Relaxed crystal structures

TiRu6Si5 (Cmmm), relaxed in r2SCAN:
{"group": "Cmmm", "cell": {"a": 4.144, "b": 12.467, "c": 5.866}, "sites": [["Ti", "2a", 0, 0, 0], ["Ru", "4l", 0, 0.5, 0.2585], ["Ru", "8n", 0, 0.1696, 0.2535], ["Si", "2d", 0, 0, 0.5], ["Si", "4i", 0, 0.3359, 0], ["Si", "4j", 0, 0.3331, 0.5]]}

NiTi2Te6 (P-3m1), relaxed in r2SCAN:
{"group": "P-3m1", "cell": {"a": 3.834, "c": 19.057}, "sites": [["Ni", "1a", 0, 0, 0], ["Ti", "2c", 0, 0, 0.3234], ["Te", "2d", "1/3", "2/3", 0.0677], ["Te", "2d", "1/3", "2/3", 0.7651], ["Te", "2d", "1/3", "2/3", 0.4111]]}

NiTi2Te4 (C2/m), relaxed in r2SCAN:
{"group": "I2/m", "cell": {"a": 6.711, "b": 3.869, "c": 12.589, "beta": 90.73}, "sites": [["Ni", "2a", 0, 0, 0], ["Ti", "4i", 0.984, 0, 0.2511], ["Te", "4i", 0.3356, 0, 0.378], ["Te", "4i", 0.3364, 0, 0.8861]]}

PdTi2Te4 (C2/m), relaxed in r2SCAN:
{"group": "I2/m", "cell": {"a": 6.763, "b": 3.909, "c": 12.977, "beta": 90.59}, "sites": [["Pd", "2a", 0, 0, 0], ["Ti", "4i", 0.9818, 0, 0.2479], ["Te", "4i", 0.3314, 0, 0.3711], ["Te", "4i", 0.342, 0, 0.8811]]}

Ti5Ru6Bi2 (I4/mmm), relaxed in r2SCAN:
{"group": "I4/mmm", "cell": {"a": 3.103, "c": 45.5}, "sites": [["Ti", "2a", 0, 0, 0], ["Ti", "4e", 0, 0, 0.0671], ["Ti", "4e", 0, 0, 0.1344], ["Ru", "4e", 0, 0, 0.4665], ["Ru", "4e", 0, 0, 0.3999], ["Ru", "4e", 0, 0, 0.3338], ["Bi", "4e", 0, 0, 0.2077]]}

AgTi2NbTe6 (C2/m), relaxed in r2SCAN:
{"group": "C2/m", "cell": {"a": 20.119, "b": 3.872, "c": 7.172, "beta": 88.36}, "sites": [["Nb", "2a", 0, 0, 0], ["Ag", "2c", 0, 0, 0.5], ["Ti", "4i", 0.3329, 0, -0.0028], ["Te", "4i", 0.1127, 0, 0.2398], ["Te", "4i", 0.438, 0, 0.2399], ["Te", "4i", 0.7763, 0, 0.2315]]}

TlCuTiTe3 (Cmcm), relaxed in r2SCAN:
{"group": "Cmcm", "cell": {"a": 3.963, "b": 15.552, "c": 10.617}, "sites": [["Tl", "4c", 0, 0.756, 0.25], ["Cu", "4c", 0, 0.4638, 0.25], ["Ti", "4a", 0, 0, 0], ["Te", "8f", 0, 0.3753, 0.0475], ["Te", "4c", 0, 0.0687, 0.25]]}

Tl2Cu2ZrTiTe6 (C2/m), relaxed in r2SCAN:
{"group": "C2/m", "cell": {"a": 15.511, "b": 4.038, "c": 10.747, "beta": 90.33}, "sites": [["Ti", "2a", 0, 0, 0], ["Zr", "2c", 0, 0, 0.5], ["Tl", "4i", 0.7548, 0, 0.2411], ["Cu", "4i", 0.4653, 0, 0.2561], ["Te", "4i", 0.3777, 0, 0.0509], ["Te", "4i", 0.3679, 0, 0.4483], ["Te", "4i", 0.0695, 0, 0.2454]]}

Tl2Cu2ZrTiTe6 (C2/m), relaxed in PBEsol:
{"group": "C2/m", "cell": {"a": 15.185, "b": 3.925, "c": 10.506, "beta": 90.27}, "sites": [["Ti", "2a", 0, 0, 0], ["Zr", "2c", 0, 0, 0.5], ["Tl", "4i", 0.7566, 0, 0.2421], ["Cu", "4i", 0.4644, 0, 0.2568], ["Te", "4i", 0.3736, 0, 0.0496], ["Te", "4i", 0.3631, 0, 0.4503], ["Te", "4i", 0.0728, 0, 0.2447]]}

Ti3Hg3B4 (P-3m1), relaxed in r2SCAN:
{"group": "P-3m1", "cell": {"a": 3.083, "c": 16.023}, "sites": [["Ti", "1a", 0, 0, 0], ["Ti", "2c", 0, 0, 0.1942], ["B", "2d", "1/3", "2/3", 0.1002], ["B", "2d", "1/3", "2/3", 0.8991], ["Hg", "2d", "1/3", "2/3", 0.3383], ["Hg", "1b", 0, 0, 0.5]]}

Hf2TiHg3B4 (P-3m1), relaxed in PBEsol:
{"group": "P-3m1", "cell": {"a": 3.131, "c": 16.195}, "sites": [["Ti", "1a", 0, 0, 0], ["Hf", "2c", 0, 0, 0.199], ["B", "2d", "1/3", "2/3", 0.0966], ["B", "2d", "1/3", "2/3", 0.9029], ["Hg", "2d", "1/3", "2/3", 0.3469], ["Hg", "1b", 0, 0, 0.5]]}

MgHf2Ti2Hg4B4 (P-3m1), relaxed in PBEsol:
{"group": "P-3m1", "cell": {"a": 3.127, "c": 22.969}, "sites": [["Mg", "1a", 0, 0, 0], ["Hg", "2d", "1/3", "2/3", 0.1037], ["Ti", "2c", 0, 0, 0.2032], ["B", "2d", "1/3", "2/3", 0.2681], ["B", "2d", "1/3", "2/3", 0.732], ["Hf", "2c", 0, 0, 0.3414], ["Hg", "2d", "1/3", "2/3", 0.4461]]}

CuInTiTe3 (P21/m), relaxed in r2SCAN:
{"group": "P2_1/m", "cell": {"a": 8.742, "b": 3.988, "c": 10.659, "beta": 119.5}, "sites": [["In", "2e", 0.4895, 0.25, 0.7454], ["Cu", "2e", 0.9842, 0.25, 0.4052], ["Ti", "2e", 0.0291, 0.25, 0.8247], ["Te", "2e", 0.1736, 0.25, 0.1324], ["Te", "2e", 0.7305, 0.25, 0.1413], ["Te", "2e", 0.797, 0.25, 0.5405]]}
